Relaxed crystal structures

InAl3N4 (R3m), relaxed in r2SCAN:
{"group": "R3m", "cell": {"a": 3.196, "c": 31.56}, "sites": [["In", "3a", 0, 0, 0], ["Al", "3a", 0, 0, 0.1667], ["Al", "3a", 0, 0, 0.422], ["Al", "3a", 0, 0, 0.5792], ["N", "3a", 0, 0, 0.1072], ["N", "3a", 0, 0, 0.363], ["N", "3a", 0, 0, 0.5192], ["N", "3a", 0, 0, 0.9307]]}

InAl3N4 (P63mc), relaxed in r2SCAN:
{"group": "P6_3mc", "cell": {"a": 6.417, "c": 5.184}, "sites": [["In", "2b", "1/3", "2/3", 0], ["Al", "6c", 0.8377, 0.1623, 0.0013], ["N", "2b", "1/3", "2/3", 0.4203], ["N", "6c", 0.8466, 0.1534, 0.3666]]}

InAl3N4 (P21), relaxed in r2SCAN:
{"group": "P2_1", "cell": {"a": 6.44, "b": 5.142, "c": 5.564, "beta": 89.89}, "sites": [["In", "2a", 0.8667, 0, 0.0898], ["Al", "2a", 0.1312, 0.0035, 0.5742], ["Al", "2a", 0.3804, 0.0041, 0.0857], ["Al", "2a", 0.6173, -0.0006, 0.5872], ["N", "2a", 0.8527, 0.4205, 0.0975], ["N", "2a", 0.1269, 0.3723, 0.5423], ["N", "2a", 0.401, 0.3698, 0.0981], ["N", "2a", 0.623, 0.3757, 0.5898]]}

InAl3N4 (P21), relaxed in r2SCAN:
{"group": "P2_1", "cell": {"a": 12.84, "b": 5.157, "c": 5.557, "beta": 90.16}, "sites": [["In", "2a", 0.6868, 0, 0.0866], ["Al", "2a", 0.8064, 0.0051, 0.5881], ["Al", "2a", 0.9377, 0.0052, 0.0734], ["In", "2a", 0.0676, -0.0003, 0.5875], ["Al", "2a", 0.1893, 0.0051, 0.0886], ["Al", "2a", 0.3192, 0.0043, 0.5711], ["Al", "2a", 0.4372, 0.004, 0.0847], ["Al", "2a", 0.5576, 0.0009, 0.5869], ["N", "2a", 0.6879, 0.4248, 0.0909], ["N", "2a", 0.7959, 0.3706, 0.5981], ["N", "2a", 0.9353, 0.3711, 0.0445], ["N", "2a", 0.0765, 0.4208, 0.5994], ["N", "2a", 0.1761, 0.3703, 0.1003], ["N", "2a", 0.3176, 0.3719, 0.5463], ["N", "2a", 0.4514, 0.3705, 0.0966], ["N", "2a", 0.5599, 0.3754, 0.5902]]}

InAl3N4 (Pna21), relaxed in r2SCAN:
{"group": "Pna2_1", "cell": {"a": 5.562, "b": 12.87, "c": 5.134}, "sites": [["In", "4a", 0.5874, 0.9331, 0], ["Al", "4a", 0.0847, 0.8141, 0.0048], ["Al", "4a", 0.0751, 0.066, 0.0069], ["Al", "4a", 0.5883, 0.1961, 0.0063], ["N", "4a", 0.5951, 0.9226, 0.4238], ["N", "4a", 0.0879, 0.8138, 0.378], ["N", "4a", 0.044, 0.0604, 0.3744], ["N", "4a", 0.6026, 0.2036, 0.3761]]}

InAl3N4 (Pc), relaxed in r2SCAN:
{"group": "Pc", "cell": {"a": 8.229, "b": 5.561, "c": 8.26, "beta": 102.34}, "sites": [["In", "2a", 0.003, 0.8345, 0.997], ["Al", "2a", 0.8782, 0.3314, 0.1184], ["Al", "2a", 0.7503, 0.8287, 0.2478], ["In", "2a", 0.6178, 0.3357, 0.3653], ["Al", "2a", 0.4961, 0.8398, 0.4948], ["Al", "2a", 0.3742, 0.3255, 0.6268], ["Al", "2a", 0.2522, 0.8306, 0.7473], ["Al", "2a", 0.1319, 0.3379, 0.8737], ["N", "2a", 0.2057, 0.8381, 0.2065], ["N", "2a", 0.0722, 0.346, 0.2932], ["N", "2a", 0.939, 0.8009, 0.429], ["N", "2a", 0.8107, 0.3513, 0.5806], ["N", "2a", 0.699, 0.8525, 0.6684], ["N", "2a", 0.5583, 0.2971, 0.807], ["N", "2a", 0.4185, 0.843, 0.9439], ["N", "2a", 0.3213, 0.3397, 0.0675]]}

InAl3N4 (P21), relaxed in r2SCAN:
{"group": "P2_1", "cell": {"a": 25.668, "b": 5.168, "c": 5.553, "beta": 90.12}, "sites": [["In", "2a", 0.0332, -0.001, 0.5875], ["Al", "2a", 0.0951, 0.0039, 0.0884], ["Al", "2a", 0.1583, 0.0046, 0.5711], ["Al", "2a", 0.2198, 0.0045, 0.0874], ["In", "2a", 0.2838, 0.001, 0.5859], ["Al", "2a", 0.3448, 0.0044, 0.0872], ["Al", "2a", 0.4096, 0.0031, 0.5703], ["Al", "2a", 0.4685, 0.0027, 0.0842], ["Al", "2a", 0.5291, -0.0007, 0.5867], ["In", "2a", 0.5924, 0.0003, 0.0875], ["Al", "2a", 0.6545, 0.0041, 0.5887], ["Al", "2a", 0.7175, 0.0048, 0.0718], ["Al", "2a", 0.7788, 0.0046, 0.5883], ["In", "2a", 0.8435, 0, 0.0864], ["Al", "2a", 0.903, 0.0042, 0.5876], ["Al", "2a", 0.9688, 0.0039, 0.0729], ["N", "2a", 0.0386, 0.4185, 0.6003], ["N", "2a", 0.0881, 0.3686, 0.1008], ["N", "2a", 0.1592, 0.3705, 0.5472], ["N", "2a", 0.2252, 0.3701, 0.0961], ["N", "2a", 0.2834, 0.4242, 0.5912], ["N", "2a", 0.3396, 0.3697, 0.0971], ["N", "2a", 0.4079, 0.3707, 0.5456], ["N", "2a", 0.4761, 0.3681, 0.0974], ["N", "2a", 0.5298, 0.3737, 0.5904], ["N", "2a", 0.5938, 0.4233, 0.092], ["N", "2a", 0.6479, 0.3692, 0.5988], ["N", "2a", 0.7177, 0.371, 0.0474], ["N", "2a", 0.7845, 0.3698, 0.5974], ["N", "2a", 0.8427, 0.4238, 0.0917], ["N", "2a", 0.8989, 0.3693, 0.5978], ["N", "2a", 0.9674, 0.3696, 0.0446]]}

InAl3N4 (P21), relaxed in r2SCAN:
{"group": "P2_1", "cell": {"a": 12.823, "b": 5.164, "c": 9.639, "beta": 120.09}, "sites": [["In", "2a", 0.9125, 0, 0.7744], ["In", "2a", 0.6671, 0.0002, 0.1111], ["In", "2a", 0.412, -0.0013, 0.4427], ["Al", "2a", 0.1653, 0.0033, 0.7757], ["Al", "2a", 0.4149, 0.0044, 0.7742], ["Al", "2a", 0.6696, 0.0041, 0.7858], ["Al", "2a", 0.919, 0.0044, 0.1163], ["Al", "2a", 0.1679, 0.004, 0.1043], ["Al", "2a", 0.415, 0.0042, 0.1126], ["Al", "2a", 0.9208, 0.0001, 0.4441], ["Al", "2a", 0.1643, 0.0032, 0.4518], ["Al", "2a", 0.6696, 0.0038, 0.4395], ["N", "2a", 0.912, 0.424, 0.7757], ["N", "2a", 0.6655, 0.4239, 0.1108], ["N", "2a", 0.3973, 0.418, 0.4319], ["N", "2a", 0.1486, 0.3699, 0.7656], ["N", "2a", 0.4269, 0.37, 0.7694], ["N", "2a", 0.6755, 0.3692, 0.7996], ["N", "2a", 0.9046, 0.3699, 0.1061], ["N", "2a", 0.1718, 0.3704, 0.0939], ["N", "2a", 0.427, 0.37, 0.134], ["N", "2a", 0.9174, 0.3743, 0.4413], ["N", "2a", 0.1724, 0.3703, 0.4696], ["N", "2a", 0.6782, 0.369, 0.4342]]}
